Relaxed structures: Pm-3m Ni3Si(100) on P21/c Bi2O3(10-1)

5 cells of Ni3Si(100) on 1 of Bi2O3(10-1), with [02-1] along [101]; the film is strained by +4.2% and −3.1% in the plane and −0.4% along its normal. The learned potential PET-MAD placed the film on the substrate, for up to three pairs of terminations. DFT then relaxed up to 6 Å on each side of the interface, with the rest of the substrate held and the rest of the film rigid, and the same atoms of each slab alone.

The interface (28 Bi, 60 Ni, 42 O and 20 Si atoms), relaxed in r2SCAN+rVV10:
150
Lattice="7.495 0 0 0 8.0576 0 0 0 46.08" pbc="T T F"
O 7.407 3.695 6.708
Bi 5.25 4.451 6.827
Bi 0.958 5.331 7.411
O 3.081 4.641 7.627
O 6.172 6.117 7.736
O 5.322 3.447 8.645
O 2.1 1.764 8.794
Bi 7.366 2.294 8.857
O 0.859 4.277 9.252
Bi 2.692 7.829 9.357
O 4.935 0.303 9.499
Bi 3.198 3.637 9.528
Bi 5.94 6.569 9.946
O 0.506 7.623 10.171
O 3.741 5.732 10.43
O 7.144 2.383 11.058
O 2.878 0.344 11.402
Bi 4.772 1.503 11.61
Bi 0.093 4.375 12.027
O 2.3 3.798 12.134
O 5.903 7.82 12.085
Bi 0.613 0.349 12.177
Bi 3.442 5.536 12.606
O 5.35 4.414 12.858
O 1.083 6.437 13.079
O 4.515 1.62 13.829
O 0.249 3.644 14.049
Bi 2.156 2.522 14.302
Bi 5.028 7.688 14.724
O 7.239 0.257 14.843
O 3.281 4.286 14.754
Bi 5.492 3.659 14.873
Bi 0.869 6.55 15.296
O 2.776 7.673 15.548
O 6.005 5.649 15.768
O 1.942 2.409 16.519
O 5.17 0.385 16.739
Bi 7.078 1.507 16.991
Bi 2.455 4.399 17.414
O 0.707 7.8 17.444
O 4.665 3.772 17.533
Bi 2.918 0.37 17.563
Bi 5.79 5.536 17.985
O 0.203 4.414 18.238
O 3.431 6.437 18.458
O 6.863 1.62 19.209
O 2.597 3.644 19.429
Bi 4.504 2.522 19.681
Bi 7.308 7.72 20.13
O 5.671 4.248 20.181
Bi 0.4 3.683 20.268
O 2.087 0.343 20.354
Bi 3.207 6.564 20.707
O 5.081 7.706 20.893
O 0.8 5.708 21.187
O 4.127 2.272 21.785
O 7.437 0.421 22.111
Bi 2.042 1.417 22.39
Bi 4.967 4.343 22.673
O 3.023 7.689 22.847
Bi 5.273 0.211 22.992
O 7.107 3.877 23.08
O 2.505 4.509 23.428
Bi 0.612 5.76 23.372
O 5.816 6.294 23.46
O 4.784 3.123 24.472
Bi 6.918 2.266 25.139
O 1.862 2.192 25.221
Bi 3.033 3.943 25.383
O 7.409 5.396 26.344
Ni 2.093 1.914 27.155
Ni 6.694 3.751 27.237
Ni 1.379 4.628 27.336
Ni 5.913 6.123 27.28
Ni 0.63 6.953 27.314
Ni 5.123 0.44 27.409
Ni 7.345 1.236 27.421
Ni 4.453 2.826 27.353
Ni 3.706 5.315 27.407
Ni 2.908 7.644 27.361
Si 3.61 1.27 28.937
Si 0.662 2.87 28.936
Ni 1.416 0.469 29.011
Ni 5.915 2.146 29.028
Ni 2.842 3.609 28.97
Si 5.135 4.465 28.989
Si 2.142 6.13 28.991
Ni 4.43 6.869 29.021
Si 6.641 7.678 28.992
Ni 7.345 5.265 29.077
Ni 5.126 0.477 30.687
Ni 7.381 1.255 30.713
Ni 2.132 2.062 30.734
Ni 4.376 2.876 30.71
Ni 6.639 3.674 30.75
Ni 1.396 4.482 30.709
Ni 3.639 5.27 30.697
Ni 0.647 6.908 30.71
Ni 2.897 7.698 30.721
Ni 5.885 6.108 30.755
Ni 1.387 0.456 32.436
Si 3.636 1.262 32.436
Ni 5.884 2.068 32.436
Si 0.638 2.873 32.436
Ni 2.886 3.679 32.436
Si 5.135 4.485 32.436
Ni 7.383 5.291 32.436
Si 2.137 6.096 32.436
Ni 4.385 6.902 32.436
Si 6.634 7.708 32.436
Ni 5.135 0.456 34.158
Ni 7.383 1.262 34.158
Ni 2.137 2.068 34.158
Ni 4.385 2.873 34.158
Ni 6.634 3.679 34.158
Ni 1.387 4.485 34.158
Ni 3.636 5.291 34.158
Ni 5.884 6.096 34.158
Ni 0.638 6.902 34.158
Ni 2.886 7.708 34.158
Ni 1.388 0.456 35.871
Si 3.638 1.262 35.856
Ni 5.885 2.067 35.871
Si 0.64 2.873 35.856
Ni 2.887 3.679 35.871
Si 5.137 4.485 35.856
Ni 7.384 5.291 35.871
Si 2.139 6.096 35.856
Ni 4.386 6.902 35.871
Si 6.636 7.708 35.856
Ni 5.134 0.455 37.584
Ni 7.383 1.261 37.6
Ni 2.136 2.067 37.584
Ni 4.385 2.873 37.6
Ni 6.633 3.678 37.584
Ni 1.387 4.484 37.6
Ni 3.635 5.29 37.584
Ni 5.884 6.096 37.6
Ni 0.637 6.901 37.584
Ni 2.886 7.707 37.6
Si 3.637 1.263 39.199
Si 0.639 2.874 39.199
Si 5.136 4.486 39.199
Si 2.138 6.098 39.199
Si 6.635 7.709 39.199
Ni 1.39 0.455 39.333
Ni 5.887 2.066 39.333
Ni 2.889 3.678 39.333
Ni 7.386 5.289 39.333
Ni 4.388 6.901 39.333

The strained slab of Pm-3m Ni3Si(100) alone (60 Ni and 20 Si atoms), relaxed in r2SCAN+rVV10:
80
Lattice="7.495 0 0 0 8.0576 0 0 0 25.6" pbc="T T F"
Ni 5.023 0.504 6.835
Ni 7.271 1.312 6.814
Ni 2.024 2.118 6.837
Ni 4.272 2.923 6.816
Ni 6.521 3.727 6.837
Ni 1.274 4.536 6.812
Ni 3.523 5.341 6.835
Ni 5.772 6.145 6.816
Ni 0.525 6.952 6.837
Ni 2.773 7.759 6.814
Si 3.524 1.311 8.419
Si 0.525 2.924 8.419
Si 5.022 4.535 8.419
Si 2.024 6.146 8.419
Si 6.521 7.758 8.419
Ni 1.274 0.506 8.468
Ni 5.772 2.116 8.468
Ni 2.772 3.731 8.467
Ni 7.272 5.339 8.468
Ni 4.272 6.952 8.467
Ni 5.022 0.505 10.17
Ni 7.27 1.311 10.165
Ni 2.024 2.117 10.168
Ni 4.272 2.923 10.164
Ni 6.52 3.728 10.169
Ni 1.274 4.534 10.166
Ni 3.523 5.34 10.169
Ni 5.771 6.145 10.164
Ni 0.524 6.951 10.169
Ni 2.773 7.757 10.165
Ni 1.274 0.505 11.883
Si 3.523 1.311 11.883
Ni 5.772 2.117 11.883
Si 0.525 2.923 11.883
Ni 2.773 3.728 11.883
Si 5.022 4.534 11.883
Ni 7.271 5.34 11.883
Si 2.024 6.146 11.883
Ni 4.272 6.951 11.883
Si 6.521 7.757 11.883
Ni 5.022 0.505 13.605
Ni 7.271 1.311 13.605
Ni 2.024 2.117 13.605
Ni 4.272 2.923 13.605
Ni 6.521 3.728 13.605
Ni 1.274 4.534 13.605
Ni 3.523 5.34 13.605
Ni 5.772 6.146 13.605
Ni 0.525 6.951 13.605
Ni 2.773 7.757 13.605
Ni 1.275 0.505 15.317
Si 3.526 1.311 15.303
Ni 5.772 2.117 15.317
Si 0.528 2.922 15.303
Ni 2.774 3.728 15.317
Si 5.025 4.534 15.303
Ni 7.271 5.34 15.317
Si 2.027 6.146 15.303
Ni 4.273 6.951 15.317
Si 6.524 7.757 15.303
Ni 5.021 0.504 17.031
Ni 7.27 1.31 17.046
Ni 2.023 2.116 17.031
Ni 4.272 2.922 17.046
Ni 6.52 3.727 17.031
Ni 1.274 4.533 17.046
Ni 3.522 5.339 17.031
Ni 5.771 6.145 17.046
Ni 0.524 6.95 17.031
Ni 2.773 7.756 17.046
Si 3.525 1.312 18.646
Si 0.527 2.924 18.646
Si 5.024 4.535 18.646
Si 2.026 6.147 18.646
Si 6.523 7.758 18.646
Ni 1.278 0.504 18.779
Ni 5.775 2.115 18.779
Ni 2.777 3.727 18.779
Ni 7.274 5.338 18.779
Ni 4.276 6.95 18.779

The interface (28 Bi, 60 Ni, 42 O and 20 Si atoms), relaxed in r2SCAN+rVV10:
150
Lattice="7.495 0 0 0 8.0576 0 0 0 46.08" pbc="T T F"
O 7.407 3.695 6.558
Bi 5.25 4.451 6.677
Bi 0.958 5.331 7.26
O 3.081 4.641 7.476
O 6.172 6.117 7.586
O 5.322 3.447 8.494
O 2.1 1.764 8.644
Bi 7.366 2.294 8.706
O 0.859 4.277 9.102
Bi 2.692 7.829 9.207
O 4.935 0.303 9.348
Bi 3.198 3.637 9.377
Bi 5.94 6.569 9.795
O 0.506 7.623 10.021
O 3.741 5.732 10.279
O 7.144 2.383 10.908
O 2.878 0.344 11.251
Bi 4.772 1.503 11.459
Bi 0.093 4.375 11.877
O 5.903 7.82 11.935
Bi 0.613 0.349 12.026
O 2.3 3.798 11.984
Bi 3.442 5.536 12.455
O 5.35 4.414 12.708
O 1.083 6.437 12.928
O 4.515 1.62 13.678
O 0.249 3.644 13.899
Bi 2.156 2.522 14.151
O 3.281 4.286 14.604
Bi 5.028 7.688 14.573
O 7.239 0.257 14.693
Bi 5.492 3.659 14.723
Bi 0.869 6.55 15.145
O 2.776 7.673 15.398
O 6.005 5.649 15.618
O 1.942 2.409 16.368
O 5.17 0.385 16.588
Bi 7.078 1.507 16.841
Bi 2.455 4.399 17.263
O 0.707 7.8 17.293
Bi 2.918 0.37 17.413
O 4.665 3.772 17.382
Bi 5.79 5.536 17.835
O 0.203 4.414 18.087
O 3.431 6.437 18.307
O 6.863 1.62 19.058
O 2.597 3.644 19.278
Bi 4.504 2.522 19.53
Bi 7.339 7.706 19.932
O 2.045 0.228 20.031
O 5.648 4.275 20.017
Bi 0.366 3.692 20.11
Bi 3.198 6.553 20.531
O 5.061 7.741 20.719
O 0.807 5.708 21.059
O 4.287 2.313 21.677
O 7.464 0.418 21.946
Bi 1.945 1.479 22.158
Bi 4.94 4.377 22.565
O 2.997 7.77 22.609
Bi 5.219 0.268 22.769
O 7.069 3.893 22.938
Bi 0.565 5.798 23.213
O 5.839 6.346 23.298
O 2.505 4.534 23.42
O 1.686 1.84 24.366
O 4.816 3.226 24.451
Bi 6.918 2.325 24.958
Bi 2.818 3.457 25.121
O 0.104 4.232 25.932
Ni 6.89 1.493 27.447
Ni 1.081 6.892 27.517
Ni 4.002 0.205 27.561
Ni 2.824 3.563 27.556
Si 0.267 4.271 27.579
Ni 5.302 5.074 27.553
Si 1.746 1.029 27.689
Si 4.864 2.566 27.743
Si 3.236 5.964 27.72
Si 6.22 7.391 27.689
Ni 1.015 2.67 29.059
Ni 7.024 5.837 29.139
Ni 6.304 3.461 29.207
Ni 1.752 5.061 29.193
Ni 3.259 1.838 29.293
Ni 0.256 0.222 29.377
Ni 5.503 1.012 29.38
Ni 4.037 4.265 29.437
Ni 4.77 6.681 29.351
Ni 2.516 7.496 29.355
Ni 4.002 0.235 31.045
Ni 7.06 1.914 30.981
Ni 2.437 3.423 30.983
Si 0.272 4.263 31.044
Ni 5.59 5.082 31.01
Ni 0.997 6.614 30.991
Si 1.769 1.049 31.059
Si 4.771 2.653 31.053
Si 3.26 5.851 31.053
Si 6.267 7.465 31.076
Ni 0.27 0.232 32.744
Ni 5.516 1.037 32.744
Ni 3.268 1.843 32.744
Ni 1.019 2.649 32.744
Ni 6.266 3.454 32.744
Ni 4.017 4.26 32.744
Ni 1.769 5.066 32.744
Ni 7.015 5.872 32.744
Ni 4.767 6.678 32.744
Ni 2.518 7.483 32.744
Ni 4.017 0.232 34.466
Si 1.769 1.037 34.466
Ni 7.015 1.843 34.466
Si 4.767 2.649 34.466
Ni 2.518 3.454 34.466
Si 0.27 4.26 34.466
Ni 5.516 5.066 34.466
Si 3.268 5.872 34.466
Ni 1.019 6.678 34.466
Si 6.266 7.483 34.466
Ni 0.268 0.232 36.172
Ni 5.515 1.039 36.174
Ni 3.266 1.844 36.172
Ni 1.018 2.651 36.174
Ni 6.264 3.455 36.172
Ni 4.016 4.262 36.174
Ni 1.766 5.067 36.172
Ni 7.014 5.874 36.174
Ni 4.765 6.678 36.172
Ni 2.517 7.485 36.174
Ni 4.017 0.233 37.876
Si 1.77 1.037 37.917
Ni 7.015 1.844 37.876
Si 4.768 2.649 37.917
Ni 2.518 3.456 37.876
Si 0.271 4.26 37.917
Ni 5.516 5.067 37.876
Si 3.269 5.872 37.917
Ni 1.018 6.679 37.876
Si 6.267 7.484 37.917
Ni 0.27 0.232 39.491
Ni 5.517 1.037 39.524
Ni 3.268 1.844 39.491
Ni 1.02 2.649 39.524
Ni 6.266 3.455 39.491
Ni 4.018 4.26 39.524
Ni 1.769 5.067 39.491
Ni 7.016 5.872 39.524
Ni 4.767 6.678 39.491
Ni 2.519 7.483 39.524

The strained slab of Pm-3m Ni3Si(100) alone (60 Ni and 20 Si atoms), relaxed in r2SCAN+rVV10:
80
Lattice="7.495 0 0 0 8.0576 0 0 0 25.6" pbc="T T F"
Ni 4.036 0.307 6.774
Ni 7.034 1.919 6.774
Ni 2.537 3.53 6.774
Ni 5.535 5.142 6.774
Ni 1.038 6.753 6.774
Si 1.788 1.113 6.96
Si 4.786 2.724 6.96
Si 0.289 4.336 6.96
Si 3.287 5.947 6.96
Si 6.285 7.559 6.96
Ni 5.535 1.113 8.534
Ni 1.038 2.724 8.534
Ni 4.036 4.336 8.534
Ni 7.034 5.947 8.534
Ni 2.537 7.559 8.534
Ni 0.289 0.307 8.551
Ni 3.287 1.919 8.551
Ni 6.285 3.53 8.551
Ni 1.788 5.142 8.551
Ni 4.786 6.753 8.551
Ni 4.036 0.307 10.26
Si 1.788 1.113 10.317
Ni 7.034 1.919 10.26
Si 4.786 2.724 10.317
Ni 2.537 3.53 10.26
Si 0.289 4.336 10.317
Ni 5.535 5.142 10.26
Si 3.287 5.947 10.317
Ni 1.038 6.753 10.26
Si 6.285 7.559 10.317
Ni 0.288 0.307 11.997
Ni 5.535 1.113 11.997
Ni 3.287 1.919 11.997
Ni 1.038 2.724 11.997
Ni 6.285 3.53 11.997
Ni 4.036 4.336 11.997
Ni 1.788 5.142 11.997
Ni 7.034 5.947 11.997
Ni 4.786 6.753 11.997
Ni 2.537 7.559 11.997
Ni 4.036 0.307 13.72
Si 1.788 1.113 13.72
Ni 7.034 1.919 13.72
Si 4.786 2.724 13.72
Ni 2.537 3.53 13.72
Si 0.288 4.336 13.72
Ni 5.535 5.142 13.72
Si 3.287 5.947 13.72
Ni 1.038 6.753 13.72
Si 6.285 7.559 13.72
Ni 0.286 0.308 15.425
Ni 5.534 1.115 15.428
Ni 3.284 1.919 15.425
Ni 1.037 2.726 15.428
Ni 6.283 3.531 15.425
Ni 4.035 4.338 15.428
Ni 1.785 5.143 15.425
Ni 7.033 5.949 15.428
Ni 4.784 6.754 15.425
Ni 2.536 7.561 15.428
Ni 4.035 0.308 17.129
Ni 7.034 1.92 17.129
Ni 2.536 3.531 17.129
Ni 5.535 5.143 17.129
Ni 1.037 6.754 17.129
Si 1.788 1.113 17.171
Si 4.787 2.725 17.171
Si 0.289 4.336 17.171
Si 3.288 5.948 17.171
Si 6.286 7.559 17.171
Ni 0.288 0.308 18.744
Ni 3.287 1.919 18.744
Ni 6.285 3.531 18.744
Ni 1.788 5.143 18.744
Ni 4.785 6.754 18.744
Ni 5.536 1.113 18.777
Ni 1.039 2.724 18.777
Ni 4.037 4.336 18.777
Ni 7.035 5.947 18.777
Ni 2.538 7.559 18.777
